Relaxed structures from a DFT study of these cases:
- an O vacancy with added 2 H near the interface of amorphous SiO2 on amorphous InGaZnO4 (model 2)
- an O vacancy near the interface of amorphous SiO2 on amorphous InGaZnO4 (model 2)

They can include metastable forms and reference structures, such as a clean host or a free molecule. Learned potentials proposed many of the starting structures, and made any amorphous part.

A periodic cell (Ga20H2In20O149Si35Zn20, charge +3, net moment 1 μB), relaxed in r2SCAN:
246
Lattice="11 0 0 0 11 0 0 0 26.7144" pbc="T T T"
O 4.755 3.267 0.016
O 6.92 1.509 0.179
O 3.35 9.073 0.191
Zn 8.914 1.129 0.26
Zn 10.555 3.368 0.542
O 9.251 10.203 0.531
O 7.296 4.016 0.552
O 6.76 6.945 0.734
Zn 5.71 0.276 0.888
O 6.588 9.524 0.854
Zn 0.411 6.073 1.351
O 9.568 6.688 1.474
Zn 3.01 7.663 1.465
Ga 2.515 10.492 1.485
Zn 2.227 2.602 1.685
O 4.137 6.175 1.698
O 9.334 2.353 1.771
O 0.832 4.147 1.802
O 4.202 0.243 1.896
O 0.587 9.229 1.912
O 1.507 0.906 2.31
H 10.865 9.799 2.303
In 8.056 9.561 2.422
In 5.888 6.651 2.611
In 7.786 3.525 2.662
O 1.632 6.811 2.734
Zn 10.547 1.172 2.78
O 3.011 9.191 2.922
O 3.183 3.345 3.116
O 9.624 10.543 3.231
In 3.045 5.368 3.323
Ga 9.242 6.646 3.334
O 6.48 2.117 3.44
O 7.635 7.715 3.441
O 9.298 4.779 3.549
O 6.466 4.907 3.498
Ga 4.515 10.198 3.594
Ga 1.204 8.402 3.735
O 6.506 10.375 3.664
In 0.213 3.997 3.841
Zn 4.653 2.477 3.915
Zn 1.832 0.932 4.382
O 10.545 7.417 4.389
O 3.847 0.683 4.519
O 0.148 2.062 4.457
O 4.5 6.397 4.466
Ga 7.017 0.886 4.671
O 0.933 10.076 4.698
O 1.673 4.844 5.176
Ga 5.821 5.109 5.249
O 4.89 9.121 5.23
Zn 9.942 10.739 5.178
Zn 6.86 8.562 5.255
O 8.648 1.264 5.448
O 1.955 7.826 5.488
O 4.58 3.699 5.613
Ga 3.798 7.697 5.664
O 6.637 6.702 6.116
O 8.389 9.544 6.052
Ga 2.808 3.71 6.221
O 7.225 4.12 6.224
In 0.368 6.449 6.189
O 6.167 0.96 6.356
O 2.399 1.861 6.373
In 9.246 3.055 6.378
O 9.681 5.176 6.418
Ga 1.195 9.584 6.506
In 4.141 0.367 6.58
O 10.993 0.023 6.948
Ga 7.987 5.732 6.985
O 4.04 6.73 7.186
Zn 6.274 2.789 7.302
O 2.852 9.837 7.25
Zn 7.859 0.313 7.382
O 0.036 8.379 7.436
Ga 0.897 1.499 7.508
O 10.94 3.049 7.59
Ga 9.185 8.819 7.551
O 2.813 4.166 7.998
O 8.124 2.202 8.076
Zn 5.767 7.032 8.059
O 8.67 7.143 8.051
O 1.05 6.108 8.257
Ga 2.952 6.02 8.478
O 4.461 0.651 8.646
O 7 5.533 8.809
O 8.423 10.003 8.768
Zn 3.374 2.528 8.924
Zn 0.285 4.42 8.919
O 5.604 8.727 8.894
O 5.485 3.092 9.001
O 1.73 1.418 9.138
In 3.723 9.659 9.181
Ga 0.685 7.857 9.291
O 2.6 7.75 9.586
Ga 8.735 6.196 9.719
Ga 8.636 2.648 9.801
O 4.288 5.864 9.806
Ga 5.71 4.667 9.91
O 9.411 4.404 10.046
O 9.991 1.467 10.138
O 0.492 9.593 10.059
Zn 9.793 10.534 10.099
O 10.336 7.091 10.259
In 6.972 8.957 10.425
In 5.33 1.4 10.482
Ga 0.709 1.922 10.558
O 1.003 3.794 10.798
O 3.744 2.707 10.854
O 7.391 2.135 11.094
O 7.869 7.099 11.083
O 3.522 10.515 11.062
Ga 3.728 7.074 11.214
O 6.086 10.66 11.317
O 8.691 9.724 11.567
Ga 2.708 3.889 11.697
O 6.032 4.739 11.698
In 1.6 10.083 11.745
O 5.349 7.909 11.857
Zn 10.528 4.652 11.957
O 0.949 1.077 12.132
O 3.025 5.641 12.234
In 9.679 7.932 12.237
O 2.734 8.223 12.344
In 7.575 0.358 12.553
Zn 7.003 3.385 12.679
O 10.794 6.285 12.845
In 6.733 6.402 12.769
In 4.372 9.636 12.845
Zn 1.458 7.037 13.25
O 0.33 9.043 13.292
O 2.541 3.402 13.445
O 6.158 1.886 13.485
O 8.138 4.749 13.512
O 10.354 3.45 13.604
O 9.036 0.738 13.836
O 8.188 7.579 13.792
O 2.47 10.467 13.807
In 0.929 2.065 13.943
O 5.701 10.512 14.147
In 3.46 5.04 14.3
O 5.281 6.198 14.364
Si 1.156 9.833 14.489
Si 9.201 4.096 14.589
Si 5.624 1.02 14.769
O 0.19 0.053 14.994
O 2.182 6.479 15.112
Si 9.543 10.979 15.142
O 4.148 1.486 15.248
Si 8.188 8.094 15.336
O 8.966 9.495 15.298
O 8.305 3.022 15.405
O 4.043 8.222 15.575
Si 5.31 7.206 15.675
O 1.644 2.439 15.77
O 9.88 4.996 15.768
O 6.617 8.112 15.755
O 1.448 8.89 15.754
O 6.615 1.166 16.046
Si 2.547 7.758 16.072
Si 3.17 2.374 16.171
O 3.891 3.942 16.152
O 9.209 0.786 16.488
Si 8.009 1.863 16.491
O 8.902 7.227 16.473
O 5.087 6.19 16.915
Si 9.402 5.827 17.087
Si 4.646 4.724 17.428
O 3.184 1.936 17.71
O 2.595 7.549 17.654
O 5.907 3.871 17.877
O 8.208 5.081 17.887
O 8.005 2.434 17.993
O 10.546 6.141 18.184
O 0.765 0.751 18.423
Si 7.401 3.829 18.509
O 3.602 4.835 18.628
Si 2.024 1.75 18.817
Si 2.575 7.918 19.233
O 1.376 3.151 19.298
O 9.859 9.767 19.264
O 3.001 9.443 19.542
Si 10.858 0.035 19.574
Si 10.847 6.532 19.734
O 1.111 7.531 19.776
O 2.886 1.072 20.015
O 3.623 7.018 20.049
O 7.376 3.825 20.121
Si 3.778 5.427 20.136
O 9.932 1.124 20.369
O 9.665 7.409 20.449
O 0.134 5.141 20.548
Si 9.262 8.974 20.591
Si 2.542 10.602 20.582
Si 1.257 3.968 20.688
O 5.255 5.205 20.671
O 0.943 10.497 20.668
O 7.66 9.06 20.941
O 2.667 4.694 21.045
Si 6.482 4.426 21.325
Si 9.391 0.568 21.796
O 9.782 9.946 21.849
O 7.765 0.556 21.896
O 0.999 2.859 21.855
O 3.137 10.526 22.065
O 7.347 5.474 22.173
Si 7.196 10.039 22.174
O 5.854 3.274 22.273
O 5.605 9.927 22.325
O 10.061 1.443 22.981
Si 4.377 10.663 23.059
Si 0.471 2.205 23.218
O 8.815 7.377 23.336
O 9.579 4.939 23.419
Si 8.232 5.86 23.443
O 4.875 1.145 23.457
Si 5.295 2.681 23.639
O 7.783 9.72 23.677
O 1.387 1.17 24.122
O 3.93 3.399 24.235
O 0.436 3.412 24.3
O 0.892 5.983 24.32
Si 8.822 8.659 24.294
Si 10.751 4.84 24.489
O 3.883 9.997 24.456
O 10.284 9.136 24.748
O 6.443 2.913 24.786
O 7.465 5.684 24.833
O 3.075 7.449 24.803
Si 2.024 6.383 25.395
Si 3.897 8.716 25.412
O 5.447 8.253 25.497
Si 1.218 1.25 25.737
Si 3.455 3.565 25.76
O 8.107 8.283 25.773
O 2.734 5.007 25.963
O 10.209 4.878 26.054
O 10.743 1.695 26.269
O 2.355 2.397 26.318
Si 6.357 2.989 26.399
Si 6.652 8.264 26.525
In 0.196 9.127 26.53
O 1.547 10.825 26.465
In 8.352 5.8 26.646
O 1.27 7.165 26.644
H 8.718 9.726 26.581

A periodic cell (Ga20H2In20O149Si35Zn20, charge +1, net moment 1 μB), relaxed in r2SCAN:
246
Lattice="11 0 0 0 11 0 0 0 26.7144" pbc="T T T"
In 8.208 5.645 0.019
O 6.938 1.316 0.122
O 1.464 6.898 0.058
In 10.962 9.036 0.143
O 3.5 9.029 0.218
Zn 8.912 1.02 0.255
Zn 10.575 3.325 0.501
O 7.182 3.845 0.543
Zn 5.746 0.062 0.836
O 6.676 6.889 0.826
H 10.138 7.504 0.776
O 6.802 9.47 0.988
O 9.639 10.456 1.109
Ga 2.48 10.453 1.192
Zn 0.108 6.064 1.34
Zn 2.721 7.63 1.515
Zn 2.25 2.56 1.633
O 9.395 2.375 1.737
O 3.94 6.146 1.718
O 4.173 0.074 1.804
O 0.862 4.062 1.826
O 1.382 9.096 1.906
O 9.13 5.492 1.97
O 1.541 0.839 2.136
Zn 10.534 0.825 2.463
In 7.899 3.556 2.643
In 8.348 9.469 2.554
In 5.616 6.866 2.694
O 1.25 6.649 2.863
H 10.035 8.622 2.901
O 3.223 3.233 3.112
In 2.833 5.271 3.245
O 4.092 8.479 3.368
Ga 4.672 10.205 3.422
O 6.571 2.183 3.484
O 7.504 7.742 3.511
O 8.943 0.175 3.624
O 6.839 5.224 3.609
Ga 0.524 8.243 3.646
Ga 8.684 6.182 3.712
O 6.496 10.315 3.745
In 0.159 3.724 3.78
Zn 4.719 2.403 3.962
Zn 1.927 0.868 4.185
O 0.213 1.752 4.268
O 3.84 0.523 4.44
O 9.248 4.238 4.359
O 4.394 6.157 4.472
Ga 7.302 0.852 4.551
O 10.128 6.978 4.623
O 0.594 9.996 4.609
O 1.571 4.707 5.119
Zn 10.088 0.203 5.181
Zn 6.873 8.721 5.208
Ga 5.815 5.14 5.259
Ga 3.66 7.766 5.27
O 1.731 7.869 5.345
O 4.634 3.627 5.585
O 8.698 1.429 5.758
O 4.96 9.094 5.85
Ga 2.829 3.663 6.117
O 8.339 9.645 6.087
O 6.213 1.006 6.234
In 0.274 6.338 6.239
O 6.566 6.787 6.157
O 2.428 1.839 6.264
In 9.104 3.387 6.442
O 7.098 4.278 6.37
Ga 1.074 9.504 6.401
In 4.276 0.14 6.491
O 10.992 0.07 6.896
O 3.789 6.872 6.97
Zn 6.154 2.779 7.242
O 9.531 5.385 7.165
O 2.643 9.956 7.225
Ga 7.714 5.887 7.319
Zn 7.882 0.472 7.383
Ga 0.936 1.567 7.387
O 10.957 3.12 7.428
Zn 5.422 7.811 7.439
O 10.899 8.384 7.457
Ga 9.06 8.891 7.574
O 2.859 4.182 7.87
O 8.041 2.365 8.131
O 1.065 6.122 8.236
Ga 2.972 6.026 8.344
O 8.204 7.47 8.362
O 4.418 0.671 8.55
Zn 3.359 2.562 8.846
Zn 0.111 4.489 8.83
O 8.38 10.174 8.785
O 5.41 3.11 8.985
O 7.192 5.29 9.046
O 5.401 8.826 8.988
O 1.69 1.478 9.062
In 3.506 9.774 9.145
Ga 0.657 7.884 9.251
O 2.562 7.812 9.556
Ga 8.592 2.739 9.833
O 4.197 5.84 9.758
Ga 8.724 6.203 9.802
Ga 5.658 4.697 9.902
O 0.486 9.636 10.04
O 9.964 1.544 10.128
Zn 9.799 10.607 10.075
O 9.478 4.416 10.182
O 10.325 7.112 10.235
In 7.002 8.943 10.28
In 5.274 1.375 10.411
Ga 0.698 1.999 10.497
O 3.684 2.682 10.82
O 1.028 3.846 10.768
O 3.476 10.637 11.037
O 7.34 2.163 11.097
Ga 3.697 7.121 11.116
O 7.875 7.133 11.169
O 6.073 10.644 11.278
O 8.694 9.747 11.527
Ga 2.724 3.947 11.637
O 5.902 4.764 11.73
In 1.566 10.139 11.745
O 5.315 7.902 11.822
Zn 10.552 4.683 11.938
O 0.905 1.131 12.082
O 2.992 5.709 12.205
In 9.646 7.962 12.251
O 2.721 8.295 12.281
In 7.578 0.39 12.467
Zn 6.917 3.411 12.662
In 4.399 9.677 12.727
O 10.786 6.322 12.84
In 6.681 6.432 12.764
Zn 1.466 7.077 13.169
O 0.309 9.072 13.294
O 2.557 3.446 13.4
O 6.154 1.871 13.478
O 8.077 4.752 13.519
O 10.332 3.479 13.6
O 8.982 0.731 13.83
O 8.159 7.583 13.829
O 2.437 10.52 13.79
In 0.937 2.109 13.886
O 5.629 10.501 14.151
In 3.451 5.086 14.256
O 5.264 6.234 14.394
Si 1.14 9.871 14.481
Si 9.164 4.11 14.571
Si 5.602 1.012 14.75
O 0.163 0.083 14.984
O 2.168 6.523 15.066
Si 9.519 10.991 15.13
O 4.14 1.53 15.234
O 8.964 9.502 15.32
O 8.287 3.032 15.409
Si 8.168 8.11 15.36
O 4.028 8.248 15.625
O 1.626 2.479 15.726
Si 5.293 7.237 15.707
O 9.842 5.019 15.753
O 6.602 8.139 15.803
O 1.442 8.935 15.754
O 6.592 1.159 16.036
Si 3.147 2.407 16.145
Si 2.52 7.778 16.054
O 3.855 3.981 16.153
O 9.185 0.794 16.481
Si 7.982 1.865 16.479
O 8.882 7.248 16.507
O 5.074 6.213 16.946
Si 9.387 5.837 17.084
Si 4.638 4.735 17.423
O 2.534 7.504 17.632
O 3.144 1.932 17.676
O 5.909 3.874 17.831
O 8.207 5.08 17.894
O 7.982 2.429 17.989
O 10.539 6.145 18.18
O 0.738 0.746 18.446
Si 7.387 3.83 18.497
O 3.64 4.803 18.666
Si 2.014 1.735 18.81
Si 2.568 7.888 19.205
O 1.39 3.142 19.302
O 9.874 9.73 19.31
O 2.97 9.425 19.479
Si 10.849 0.02 19.608
Si 10.849 6.51 19.736
O 1.127 7.488 19.794
O 2.901 1.046 19.983
O 3.649 7.014 20.012
O 7.345 3.843 20.106
Si 3.792 5.423 20.165
O 9.896 1.092 20.39
O 0.114 5.109 20.527
O 9.696 7.381 20.487
Si 2.558 10.575 20.554
Si 1.251 3.96 20.69
Si 9.297 8.944 20.655
O 0.96 10.501 20.684
O 5.243 5.209 20.774
O 2.647 4.713 21.049
O 7.707 8.978 21.027
Si 6.5 4.412 21.364
Si 9.361 0.547 21.831
O 0.97 2.86 21.847
O 7.739 0.466 21.948
O 9.814 9.943 21.89
O 3.211 10.444 22
O 7.403 5.434 22.205
O 5.905 3.2 22.258
Si 7.231 9.932 22.28
O 5.644 9.73 22.373
O 9.989 1.502 22.972
Si 4.412 10.514 23.049
Si 0.422 2.225 23.217
O 4.971 0.991 23.39
O 9.656 4.986 23.442
O 8.827 7.376 23.433
Si 8.271 5.847 23.497
Si 5.346 2.536 23.597
O 7.818 9.68 23.788
O 1.33 1.134 24.034
O 3.95 3.194 24.164
O 0.433 3.412 24.313
O 1.008 5.939 24.392
O 3.858 9.853 24.414
Si 10.803 4.869 24.544
Si 8.86 8.631 24.457
O 6.47 2.771 24.758
O 7.474 5.566 24.849
O 3.277 7.273 24.912
O 10.279 9.189 24.915
Si 2.175 6.236 25.489
O 5.6 8.368 25.547
Si 4 8.627 25.453
Si 1.147 1.131 25.654
Si 3.463 3.339 25.691
O 2.845 4.798 25.915
O 8.176 8.103 25.883
O 10.204 4.903 26.092
O 10.704 1.653 26.187
O 2.324 2.236 26.246
O 1.477 10.69 26.305
Si 6.343 2.782 26.373
Si 6.752 8.234 26.641
O 4.729 2.962 26.674

A periodic cell (Ga20H2In20O149Si35Zn20, charge +4), relaxed in r2SCAN:
246
Lattice="11 0 0 0 11 0 0 0 26.7144" pbc="T T T"
O 4.67 3.085 0.019
In 0.111 9.137 0.03
O 6.873 1.326 0.191
O 3.527 9.049 0.173
Zn 8.911 0.909 0.289
Zn 10.58 3.25 0.491
O 7.175 3.84 0.616
O 6.765 6.85 0.689
Zn 5.645 0.061 0.807
O 6.647 9.424 0.847
O 9.534 10.134 0.918
Ga 2.476 10.53 1.177
Zn 2.764 7.607 1.319
Zn 0.259 5.967 1.523
O 9.368 2.273 1.69
Zn 2.246 2.566 1.681
O 3.998 6.214 1.683
O 0.813 4.05 1.822
O 9.333 5.956 1.77
O 1.367 9.123 1.787
O 4.128 0.06 1.854
O 1.476 0.86 2.081
In 8.104 9.52 2.426
In 5.785 6.689 2.538
Zn 10.543 0.873 2.616
In 7.877 3.372 2.684
O 1.462 6.746 2.877
O 3.259 3.323 3.063
In 2.994 5.346 3.346
O 7.527 7.729 3.366
O 8.939 0.047 3.497
O 6.515 2.096 3.502
O 6.922 5.163 3.508
Ga 4.561 10.248 3.525
Ga 8.714 6.129 3.56
O 3.486 8.748 3.631
Ga 1.542 8.505 3.666
O 6.414 10.267 3.712
In 0.294 3.706 3.849
Zn 4.678 2.43 4.027
O 9.322 4.297 4.094
O 0.204 1.75 4.3
Zn 1.912 0.858 4.449
O 4.585 6.36 4.378
O 3.877 0.62 4.54
Ga 7.289 0.805 4.586
O 9.988 7.105 4.585
O 0.896 10.012 4.594
H 9.535 7.908 4.965
O 1.619 4.777 5.129
Zn 6.946 8.641 5.188
Zn 10.016 10.959 5.215
Ga 5.862 5.186 5.266
O 4.574 3.787 5.497
O 1.823 7.765 5.478
Ga 3.757 7.789 5.455
O 8.71 1.401 5.693
O 8.71 9.251 5.78
O 5.109 9.071 5.854
O 6.67 6.766 6.111
Ga 2.83 3.703 6.202
O 6.274 0.983 6.277
O 2.397 1.889 6.263
O 7.144 4.23 6.281
In 0.334 6.378 6.274
In 9.17 3.328 6.412
Ga 1.151 9.528 6.48
In 4.396 0.092 6.578
O 0.075 0.033 6.89
O 9.584 5.362 6.891
O 3.974 6.734 6.993
O 2.796 9.837 7.209
Zn 6.256 2.804 7.309
Ga 7.816 5.842 7.271
Ga 0.93 1.554 7.429
O 0.005 3.138 7.422
O 10.982 8.341 7.437
Zn 7.992 0.622 7.456
Zn 5.582 7.724 7.521
Ga 9.138 8.848 7.531
O 2.874 4.185 7.946
O 8.125 2.454 8.139
O 1.105 6.097 8.265
O 8.299 7.409 8.29
Ga 3.027 6.049 8.408
O 4.446 0.658 8.6
O 8.488 10.199 8.591
Zn 3.392 2.537 8.891
Zn 0.278 4.418 8.915
O 5.435 3.108 8.989
O 7.251 5.263 8.983
O 5.477 8.844 8.975
O 1.723 1.46 9.074
In 3.558 9.752 9.208
Ga 0.699 7.862 9.285
O 2.612 7.774 9.541
O 4.296 5.871 9.774
Ga 8.755 6.191 9.808
Ga 8.657 2.748 9.876
Ga 5.724 4.693 9.903
O 0.529 9.628 10.008
Zn 9.803 10.56 10.032
O 10.004 1.505 10.071
O 9.538 4.419 10.17
O 10.333 7.13 10.237
In 5.32 1.387 10.467
Ga 0.727 1.937 10.528
In 6.9 8.865 10.457
O 3.72 2.655 10.846
O 1.057 3.795 10.775
O 7.389 2.144 11.098
O 3.476 10.591 11.085
Ga 3.735 7.077 11.173
O 7.876 7.072 11.175
O 6.071 10.645 11.307
O 8.679 9.712 11.46
Ga 2.746 3.896 11.677
O 5.969 4.735 11.718
In 1.557 10.099 11.763
O 5.343 7.904 11.857
Zn 10.576 4.646 11.971
O 0.905 1.089 12.114
O 3.032 5.657 12.216
In 9.654 7.942 12.261
O 2.722 8.241 12.291
In 7.585 0.356 12.498
Zn 6.949 3.38 12.689
O 10.797 6.3 12.831
In 6.714 6.375 12.815
In 4.349 9.65 12.824
Zn 1.469 7.042 13.213
O 0.304 9.055 13.29
O 2.536 3.415 13.427
O 6.162 1.844 13.469
O 8.093 4.733 13.54
O 10.333 3.446 13.605
O 9.008 0.679 13.831
O 8.166 7.588 13.819
O 2.444 10.462 13.811
In 0.925 2.074 13.927
O 5.66 10.479 14.155
In 3.444 5.05 14.29
O 5.253 6.218 14.387
Si 1.132 9.834 14.499
Si 9.176 4.081 14.593
Si 5.612 0.991 14.754
O 0.174 0.06 14.998
O 2.16 6.486 15.092
O 4.141 1.494 15.218
Si 9.53 10.956 15.15
O 8.989 9.463 15.347
O 8.296 2.999 15.416
Si 8.159 8.092 15.365
O 4.008 8.231 15.609
Si 5.282 7.228 15.699
O 1.638 2.449 15.755
O 9.858 4.988 15.766
O 6.585 8.14 15.773
O 1.411 8.886 15.762
O 6.595 1.138 16.038
Si 3.166 2.375 16.145
O 3.884 3.945 16.145
Si 2.51 7.752 16.072
O 9.19 0.766 16.493
Si 7.985 1.835 16.49
O 8.825 7.192 16.506
O 5.068 6.202 16.935
Si 9.386 5.807 17.089
Si 4.642 4.723 17.417
O 3.176 1.907 17.681
O 2.54 7.516 17.655
O 5.911 3.877 17.857
O 8.246 5.032 17.941
O 7.971 2.388 18
O 10.55 6.167 18.157
O 0.739 0.729 18.397
Si 7.391 3.793 18.51
O 3.604 4.801 18.629
Si 2.006 1.732 18.772
O 1.35 3.137 19.238
Si 2.555 7.887 19.229
O 9.839 9.737 19.262
Si 10.829 0.019 19.54
O 2.964 9.419 19.536
Si 10.832 6.516 19.713
O 1.105 7.5 19.814
O 2.849 1.058 19.99
O 3.622 6.995 20.036
O 7.331 3.771 20.125
Si 3.751 5.399 20.132
O 9.872 1.088 20.333
O 0.077 5.108 20.508
O 9.656 7.383 20.459
Si 1.213 3.952 20.623
Si 9.25 8.941 20.578
Si 2.502 10.591 20.553
O 5.197 5.145 20.735
O 0.899 10.496 20.659
O 7.647 9.02 20.92
O 2.606 4.685 21.017
Si 6.446 4.363 21.332
Si 9.335 0.55 21.759
O 0.93 2.835 21.78
O 7.715 0.51 21.881
O 9.753 9.918 21.874
Si 7.136 9.998 22.122
O 3.075 10.513 22.05
O 7.319 5.422 22.172
O 5.549 9.891 22.232
O 5.869 3.195 22.301
O 9.99 1.438 22.943
Si 4.335 10.599 23.018
Si 0.416 2.188 23.137
O 8.808 7.319 23.327
O 9.567 4.886 23.403
Si 8.213 5.789 23.431
O 4.835 1.063 23.487
Si 5.277 2.601 23.648
O 7.679 9.653 23.656
H 10.765 9.441 23.904
O 1.323 1.107 23.994
O 3.917 3.35 24.222
O 0.434 3.364 24.259
O 0.856 5.946 24.346
Si 8.688 8.59 24.27
O 3.88 9.839 24.378
Si 10.728 4.78 24.483
O 10.234 9.166 24.673
O 6.406 2.798 24.825
O 7.452 5.628 24.826
O 3.085 7.325 24.933
O 5.556 8.197 25.43
Si 3.984 8.61 25.391
Si 1.974 6.284 25.457
Si 1.153 1.182 25.606
Si 3.401 3.456 25.736
O 8.219 8.212 25.791
O 10.175 4.781 26.042
O 2.663 4.887 25.995
O 10.681 1.576 26.168
O 2.29 2.285 26.234
O 1.514 10.702 26.22
Si 6.283 2.802 26.435
Si 6.738 8.187 26.502
In 8.256 5.539 26.673
O 1.146 7.054 26.699

A periodic cell (Ga20H2In20O149Si35Zn20, charge +4), relaxed in r2SCAN:
246
Lattice="11 0 0 0 11 0 0 0 26.7144" pbc="T T T"
O 4.611 3.122 0.033
In 0.081 9.099 0.04
O 6.798 1.341 0.226
O 3.426 9.009 0.232
Zn 8.859 0.887 0.31
Zn 10.523 3.224 0.433
O 7.13 3.871 0.611
Zn 5.559 0.046 0.768
O 6.886 6.877 0.76
O 6.61 9.433 0.873
O 9.462 10.1 0.872
Ga 2.371 10.476 1.276
Zn 0.552 5.944 1.353
Zn 2.211 2.534 1.632
O 9.287 2.298 1.663
O 0.765 4.021 1.743
O 9.448 6.002 1.676
O 4.125 6.154 1.684
Zn 3.022 7.757 1.713
O 4.055 0.08 1.837
O 1.21 9.075 1.888
H 9.625 5.107 2.035
O 1.415 0.855 2.141
In 8.103 9.559 2.437
In 5.856 6.721 2.61
Zn 10.487 0.972 2.659
In 7.803 3.402 2.706
O 1.599 6.673 2.807
O 3.152 3.249 3.091
In 3.11 5.284 3.34
O 7.636 7.758 3.442
O 3.776 8.624 3.425
O 8.938 0.085 3.5
O 6.463 2.107 3.51
Ga 4.594 10.242 3.484
O 6.96 5.19 3.576
Ga 8.884 6.308 3.719
Ga 0.915 8.27 3.729
O 6.441 10.293 3.718
In 0.381 3.771 3.849
O 9.422 4.458 3.754
Zn 4.616 2.386 4.044
O 0.189 1.833 4.329
Zn 1.858 0.831 4.386
O 4.62 6.321 4.402
O 10.368 7.246 4.357
O 3.825 0.566 4.517
Ga 7.279 0.83 4.591
O 0.765 10.005 4.6
O 1.67 4.814 5.143
Zn 9.986 0.005 5.241
Zn 6.939 8.708 5.247
Ga 5.889 5.163 5.279
Ga 3.742 7.802 5.323
O 1.841 7.828 5.392
O 4.564 3.778 5.475
O 8.692 1.486 5.654
O 5.053 9.089 5.831
O 8.468 9.628 6.024
O 6.665 6.789 6.123
Ga 2.84 3.722 6.223
In 0.346 6.434 6.227
O 6.251 0.978 6.27
O 2.402 1.906 6.264
O 7.139 4.206 6.321
In 9.17 3.291 6.533
O 9.526 5.393 6.491
Ga 1.133 9.584 6.462
In 4.353 0.108 6.563
O 0.049 0.087 6.92
O 3.905 6.766 6.929
Ga 7.841 5.854 7.232
O 2.753 9.896 7.235
Zn 6.274 2.747 7.323
Zn 7.95 0.474 7.414
Ga 0.946 1.585 7.442
O 10.982 8.387 7.414
O 0.015 3.183 7.485
Zn 5.497 7.733 7.477
Ga 9.146 8.887 7.575
O 2.855 4.208 7.973
O 8.127 2.335 8.172
O 1.076 6.125 8.227
O 8.458 7.336 8.241
Ga 3.023 6.093 8.384
O 4.475 0.668 8.594
O 8.432 10.133 8.751
Zn 3.419 2.553 8.903
O 5.447 3.13 8.985
Zn 0.405 4.422 8.973
O 7.312 5.253 8.955
O 5.494 8.835 8.951
O 1.749 1.486 9.08
In 3.581 9.759 9.2
Ga 0.701 7.88 9.276
O 2.613 7.774 9.52
O 4.333 5.906 9.729
Ga 8.8 6.179 9.815
Ga 8.682 2.719 9.893
Ga 5.763 4.726 9.87
O 0.528 9.632 10.021
O 10.039 1.5 10.107
Zn 9.806 10.567 10.114
O 9.568 4.402 10.167
O 10.38 7.113 10.267
In 6.965 8.913 10.402
In 5.367 1.404 10.452
Ga 0.763 1.926 10.55
O 1.093 3.79 10.803
O 3.746 2.635 10.86
O 7.407 2.137 11.117
O 7.896 7.091 11.144
O 3.483 10.577 11.079
Ga 3.77 7.068 11.163
O 6.086 10.647 11.288
O 8.697 9.711 11.541
Ga 2.789 3.88 11.698
O 6.005 4.749 11.685
O 5.369 7.91 11.839
In 1.576 10.079 11.771
Zn 10.59 4.639 11.982
O 0.943 1.077 12.132
O 3.086 5.641 12.211
In 9.672 7.929 12.28
O 2.743 8.22 12.277
In 7.558 0.331 12.551
Zn 6.959 3.386 12.679
In 6.725 6.392 12.791
In 4.378 9.641 12.8
O 10.816 6.286 12.855
Zn 1.488 7.041 13.216
O 0.337 9.031 13.304
O 2.548 3.414 13.448
O 6.151 1.87 13.485
O 8.103 4.731 13.535
O 10.342 3.44 13.611
O 9.016 0.684 13.844
O 8.179 7.567 13.827
O 2.478 10.433 13.816
In 0.932 2.073 13.939
O 5.702 10.49 14.122
In 3.461 5.05 14.302
O 5.268 6.221 14.381
Si 1.161 9.822 14.508
Si 9.178 4.074 14.592
Si 5.618 0.993 14.758
O 0.192 0.048 14.991
O 2.179 6.487 15.105
O 4.143 1.455 15.244
Si 9.547 10.947 15.15
O 9.003 9.453 15.339
O 8.3 2.988 15.412
Si 8.172 8.08 15.369
O 4.026 8.224 15.636
Si 5.297 7.216 15.703
O 1.643 2.421 15.772
O 9.852 4.977 15.774
O 6.599 8.132 15.78
O 1.431 8.887 15.783
O 6.61 1.121 16.038
O 3.892 3.915 16.147
Si 2.526 7.749 16.093
Si 3.17 2.347 16.165
O 9.208 0.754 16.495
Si 8 1.821 16.484
O 8.838 7.188 16.517
O 5.08 6.174 16.928
Si 9.376 5.792 17.097
Si 4.638 4.702 17.419
O 3.176 1.88 17.703
O 2.544 7.517 17.678
O 5.895 3.85 17.879
O 8.224 5.022 17.939
O 7.978 2.376 17.994
O 10.537 6.135 18.173
O 0.748 0.678 18.415
Si 7.385 3.771 18.51
O 3.573 4.794 18.608
Si 2.006 1.69 18.794
O 1.334 3.092 19.25
Si 2.541 7.867 19.257
O 9.832 9.702 19.274
O 2.953 9.392 19.598
Si 10.822 10.984 19.554
Si 10.816 6.488 19.728
O 1.084 7.477 19.827
O 2.842 1.025 20.025
O 7.33 3.726 20.126
Si 3.728 5.365 20.12
O 3.599 6.961 20.06
O 9.857 1.059 20.328
O 0.068 5.078 20.52
O 9.633 7.353 20.47
Si 1.198 3.914 20.63
Si 9.221 8.911 20.583
Si 2.483 10.565 20.609
O 5.183 5.095 20.69
O 0.878 10.476 20.695
O 7.614 9.001 20.916
O 2.598 4.639 21.014
Si 6.439 4.352 21.311
Si 9.307 0.525 21.75
O 0.916 2.8 21.791
O 7.686 0.497 21.861
O 9.715 9.893 21.879
O 7.313 5.465 22.081
Si 7.096 9.991 22.108
O 3.031 10.488 22.12
O 5.508 9.903 22.234
O 5.873 3.226 22.334
O 9.965 1.402 22.941
Si 0.388 2.152 23.143
Si 4.314 10.6 23.064
O 8.803 7.335 23.307
O 9.523 4.888 23.36
Si 8.185 5.814 23.358
O 4.8 1.084 23.485
O 7.627 9.648 23.646
Si 5.244 2.62 23.66
H 10.725 9.463 23.898
O 1.295 1.083 24.017
O 3.88 3.37 24.229
O 0.373 3.339 24.252
O 0.839 5.91 24.276
Si 8.66 8.604 24.253
Si 10.691 4.771 24.433
O 3.928 9.864 24.465
O 7.364 5.642 24.722
O 10.193 9.192 24.666
O 6.359 2.807 24.852
O 3.034 7.361 24.887
Si 1.923 6.321 25.403
O 5.489 8.126 25.542
Si 3.933 8.599 25.456
Si 1.122 1.157 25.629
Si 3.349 3.489 25.738
O 8.175 8.207 25.763
O 10.106 4.773 25.987
O 2.603 4.923 25.987
O 10.642 1.547 26.169
O 2.244 2.299 26.236
O 1.479 10.694 26.277
Si 6.221 2.813 26.459
In 8.184 5.522 26.542
Si 6.729 8.19 26.54
O 1.026 7.094 26.573
